Relaxed structures: P63/m PrBr3(10-11) on P-3m1 CaMg2N2(0001)

2 cells of PrBr3(10-11) on 12 of CaMg2N2(0001), with [11-2-3] along [5-4-10]; the film is strained by +2.9% and −3.5% in the plane and +0.7% along its normal. The learned potential PET-MAD placed the film on the substrate, for up to three pairs of terminations. DFT then relaxed up to 6 Å on each side of the interface, with the rest of the substrate held and the rest of the film rigid, and the same atoms of each slab alone.

The interface (60 Br, 36 Ca, 72 Mg, 72 N and 20 Pr atoms), relaxed in r2SCAN+rVV10:
260
Lattice="-1.7616 9.1534 0 -14.0926 0 0 0 0 51.2" pbc="T T F"
Mg -12.331 1.019 6.788
Mg -8.808 1.019 6.788
Mg -5.285 1.019 6.788
Mg -1.761 1.019 6.788
Mg -14.092 4.07 6.788
Mg -10.569 4.07 6.788
Mg -7.046 4.07 6.788
Mg -3.523 4.07 6.788
Mg -12.331 7.121 6.788
Mg -8.808 7.121 6.788
Mg -5.285 7.121 6.788
Mg -1.761 7.121 6.788
N -14.092 2.035 7.379
N -10.569 2.035 7.379
N -7.046 2.035 7.379
N -3.522 2.035 7.379
N -12.33 5.086 7.379
N -8.807 5.086 7.379
N -5.284 5.086 7.379
N -1.761 5.086 7.379
N -14.092 8.137 7.379
N -10.569 8.137 7.379
N -7.046 8.137 7.379
N -3.522 8.137 7.379
Ca -14.086 0.004 8.981
Ca -10.563 0.004 8.981
Ca -7.04 0.004 8.981
Ca -3.517 0.004 8.981
Ca -12.324 3.055 8.981
Ca -8.801 3.055 8.981
Ca -5.278 3.055 8.981
Ca -1.755 3.055 8.981
Ca -14.086 6.106 8.981
Ca -10.563 6.106 8.981
Ca -7.04 6.106 8.981
Ca -3.517 6.106 8.981
N -12.33 1.017 10.607
N -8.807 1.017 10.607
N -5.284 1.017 10.607
N -1.761 1.017 10.607
N -14.092 4.068 10.607
N -10.569 4.068 10.607
N -7.045 4.068 10.607
N -3.522 4.068 10.607
N -12.33 7.119 10.607
N -8.807 7.119 10.607
N -5.284 7.119 10.607
N -1.761 7.119 10.607
Mg -14.092 2.034 11.152
Mg -10.569 2.034 11.152
Mg -7.046 2.034 11.152
Mg -3.522 2.034 11.152
Mg -12.33 5.085 11.152
Mg -8.807 5.085 11.152
Mg -5.284 5.085 11.152
Mg -1.761 5.085 11.152
Mg -14.092 8.136 11.152
Mg -10.569 8.136 11.152
Mg -7.046 8.136 11.152
Mg -3.522 8.136 11.152
Mg -12.331 1.017 12.841
Mg -8.808 1.017 12.841
Mg -5.285 1.017 12.841
Mg -1.762 1.017 12.841
Mg -14.093 4.068 12.841
Mg -10.569 4.068 12.841
Mg -7.046 4.068 12.841
Mg -3.523 4.068 12.841
Mg -12.331 7.119 12.841
Mg -8.808 7.119 12.841
Mg -5.285 7.119 12.841
Mg -1.762 7.119 12.841
N -14.093 2.034 13.399
N -10.569 2.034 13.399
N -7.046 2.034 13.399
N -3.523 2.034 13.399
N -12.331 5.085 13.399
N -8.808 5.085 13.399
N -5.285 5.085 13.399
N -1.762 5.085 13.399
N -14.093 8.136 13.399
N -10.569 8.136 13.399
N -7.046 8.136 13.399
N -3.523 8.136 13.399
Ca -10.569 0 15.016
Ca -7.046 0 15.016
Ca -3.523 0 15.016
Ca 0 0 15.016
Ca -12.331 3.051 15.016
Ca -8.808 3.051 15.016
Ca -5.285 3.051 15.016
Ca -1.762 3.051 15.016
Ca -14.093 6.102 15.016
Ca -10.569 6.102 15.016
Ca -7.046 6.102 15.016
Ca -3.523 6.102 15.016
N -12.331 1.017 16.632
N -8.808 1.017 16.632
N -5.285 1.017 16.632
N -1.762 1.017 16.632
N -14.093 4.068 16.632
N -10.569 4.068 16.632
N -7.046 4.068 16.632
N -3.523 4.068 16.632
N -12.331 7.119 16.632
N -8.808 7.119 16.632
N -5.285 7.119 16.632
N -1.762 7.119 16.632
Mg -14.093 2.034 17.191
Mg -10.569 2.034 17.191
Mg -7.046 2.034 17.191
Mg -3.523 2.034 17.191
Mg -12.331 5.085 17.191
Mg -8.808 5.085 17.191
Mg -5.285 5.085 17.191
Mg -1.762 5.085 17.191
Mg -14.093 8.136 17.191
Mg -10.569 8.136 17.191
Mg -7.046 8.136 17.191
Mg -3.523 8.136 17.191
Mg -12.333 1.018 18.893
Mg -8.806 1.015 18.894
Mg -5.284 1.018 18.889
Mg -1.762 1.012 18.888
Mg -14.09 4.066 18.891
Mg -10.57 4.063 18.892
Mg -7.048 4.069 18.891
Mg -3.52 4.067 18.888
Mg -12.329 7.122 18.886
Mg -8.806 7.119 18.892
Mg -5.289 7.12 18.885
Mg -1.76 7.122 18.889
N -14.093 2.032 19.449
N -3.521 2.033 19.441
N -12.33 5.086 19.444
N -8.809 5.082 19.448
N -5.284 5.084 19.441
N -1.758 5.087 19.439
N -14.09 8.137 19.446
N -10.569 8.136 19.443
N -7.047 8.138 19.44
N -3.523 8.134 19.441
N -10.568 2.032 19.455
N -7.046 2.037 19.45
Ca -3.539 6.11 21.043
Ca -14.092 0.004 21.084
Ca -10.579 0.002 21.067
Ca -7.029 -0.001 21.072
Ca -12.331 3.042 21.087
Ca -8.807 3.045 21.079
Ca -1.758 3.038 21.056
Ca -5.273 3.051 21.063
Ca -14.079 6.109 21.051
Ca -10.569 6.1 21.051
Ca -7.042 6.111 21.076
Ca -5.293 9.142 21.068
N -12.334 1.011 22.647
N -5.279 1.012 22.633
N -14.097 4.082 22.637
N -3.514 4.053 22.6
N -12.331 7.118 22.623
N -8.815 7.115 22.615
N -5.285 7.119 22.598
N -1.767 7.122 22.648
N -8.784 1.015 22.66
N -1.758 1.014 22.668
N -10.572 4.06 22.662
N -7.042 4.081 22.684
Mg -3.523 2.026 23.25
Mg -1.77 5.09 23.188
Mg -10.573 8.12 23.222
Mg -14.093 2.042 23.297
Mg -10.568 2.026 23.299
Mg -7.015 2.044 23.267
Mg -12.33 5.095 23.264
Mg -8.818 5.093 23.254
Mg -5.26 5.094 23.262
Mg -14.087 8.122 23.271
Mg -7.041 8.127 23.281
Mg -3.536 8.128 23.256
Br -10.378 0.786 25.89
Br -4.228 5.5 25.895
Br -13.593 2.906 26.052
Br -7.366 7.691 26.095
Br -5.85 2.401 26.546
Br -13.787 6.887 26.535
Pr -7.772 0.347 27.321
Pr -1.627 4.846 27.314
Pr -12.755 0.586 27.815
Pr -6.596 5.229 27.791
Br -8.884 3.232 27.985
Br -2.704 7.783 28.008
Br -1.397 2.145 28.784
Br -9.298 6.744 28.751
Br -3.982 4.534 29.237
Br -11.887 9.11 29.249
Br -12.027 3.043 29.495
Br -5.848 7.637 29.516
Br -6.691 0.969 30.021
Br -14.624 5.52 30.007
Br -7.09 4.496 30.733
Br -15.005 9.058 30.757
Pr -9.308 2.394 30.949
Pr -3.137 6.962 30.956
Pr -14.302 2.734 31.534
Pr -8.137 7.311 31.534
Br -2.426 0.617 31.762
Br -10.353 5.194 31.762
Br -2.783 4.18 32.495
Br -10.71 8.757 32.495
Br -11.582 2.026 32.937
Br -5.416 6.602 32.937
Br -5.517 0.515 33.3
Br -13.444 5.092 33.3
Br -8.149 2.938 33.743
Br -1.984 7.515 33.743
Br -0.58 1.922 34.476
Br -8.507 6.499 34.476
Pr -10.724 4.385 34.706
Pr -4.559 8.961 34.706
Pr -7.803 0.18 35.291
Pr -1.637 4.757 35.291
Br -3.853 2.64 35.519
Br -11.78 7.217 35.519
Br -10.376 1.627 36.252
Br -4.21 6.203 36.252
Br -13.009 4.049 36.694
Br -6.844 8.626 36.694
Br -6.945 2.538 37.057
Br -14.872 7.115 37.057
Br -1.65 0.385 37.5
Br -9.577 4.961 37.5
Br -2.007 3.945 38.233
Br -9.934 8.522 38.233
Pr -4.225 1.831 38.463
Pr -12.152 6.408 38.463
Pr -9.24 2.194 39.077
Pr -3.074 6.77 39.077
Br -11.456 0.087 39.312
Br -5.291 4.664 39.312
Br -11.862 3.632 40.002
Br -5.696 8.209 40.002
Br -6.525 1.54 40.565
Br -14.452 6.117 40.565
Br -0.501 0.072 40.817
Br -8.428 4.649 40.817
Br -3.111 2.476 41.254
Br -11.039 7.053 41.254
Br -9.699 1.403 42.059
Br -3.533 5.979 42.059
Pr -5.849 3.991 42.335
Pr -13.776 8.568 42.335
Pr -10.811 4.351 42.741
Pr -4.645 8.928 42.741
Br -12.72 2.26 43.547
Br -6.554 6.837 43.547
Br -4.83 1.752 44.157
Br -12.757 6.329 44.157
Br -8.305 3.865 44.315
Br -2.139 8.441 44.315

The strained slab of P63/m PrBr3(10-11) alone (60 Br and 20 Pr atoms), relaxed in r2SCAN+rVV10:
80
Lattice="-1.7616 9.1534 0 -14.0926 0 0 0 0 32" pbc="T T F"
Br -10.224 0.763 6.79
Br -4.059 5.34 6.79
Br -13.676 2.94 6.983
Br -7.511 7.517 6.983
Br -5.851 2.391 7.579
Br -13.779 6.968 7.578
Pr -7.757 0.322 8.33
Pr -1.592 4.898 8.33
Pr -12.716 0.663 8.739
Pr -6.551 5.239 8.739
Br -8.871 3.283 8.986
Br -2.705 7.859 8.986
Br -1.387 2.214 9.807
Br -9.314 6.79 9.807
Br -10.134 0.036 10.24
Br -3.969 4.613 10.24
Br -12.029 3.107 10.476
Br -5.863 7.684 10.476
Br -6.704 1.024 11.036
Br -14.631 5.601 11.036
Br -7.087 4.561 11.715
Br -15.014 9.137 11.715
Pr -9.313 2.469 11.938
Pr -3.148 7.046 11.938
Pr -14.313 2.807 12.537
Pr -8.148 7.383 12.537
Br -2.437 0.69 12.766
Br -10.364 5.266 12.766
Br -2.793 4.253 13.498
Br -10.72 8.829 13.498
Br -11.592 2.098 13.94
Br -5.427 6.675 13.94
Br -5.528 0.587 14.304
Br -13.455 5.164 14.304
Br -8.16 3.011 14.746
Br -1.994 7.587 14.746
Br -0.591 1.994 15.479
Br -8.518 6.571 15.479
Pr -10.735 4.457 15.709
Pr -4.569 9.034 15.709
Pr -7.814 0.253 16.294
Pr -1.648 4.83 16.294
Br -3.864 2.713 16.523
Br -11.791 7.289 16.523
Br -10.386 1.699 17.255
Br -4.221 6.276 17.255
Br -13.02 4.121 17.697
Br -6.854 8.698 17.697
Br -6.956 2.611 18.061
Br -14.883 7.187 18.061
Br -1.66 0.457 18.503
Br -9.588 5.034 18.503
Br -2.018 4.017 19.236
Br -9.945 8.594 19.236
Pr -4.235 1.903 19.466
Pr -12.162 6.48 19.466
Pr -9.25 2.266 20.081
Pr -3.085 6.843 20.081
Br -11.467 0.16 20.315
Br -5.301 4.736 20.315
Br -11.873 3.704 21.006
Br -5.707 8.281 21.006
Br -6.535 1.612 21.569
Br -14.462 6.189 21.569
Br -0.511 0.144 21.82
Br -8.439 4.721 21.82
Br -3.122 2.549 22.258
Br -11.049 7.125 22.258
Br -9.709 1.475 23.062
Br -3.544 6.052 23.062
Pr -5.859 4.063 23.338
Pr -13.786 8.64 23.338
Pr -10.822 4.423 23.745
Pr -4.656 9 23.745
Br -12.73 2.332 24.551
Br -6.565 6.909 24.551
Br -4.84 1.825 25.16
Br -12.768 6.401 25.16
Br -8.315 3.937 25.318
Br -2.15 8.514 25.318
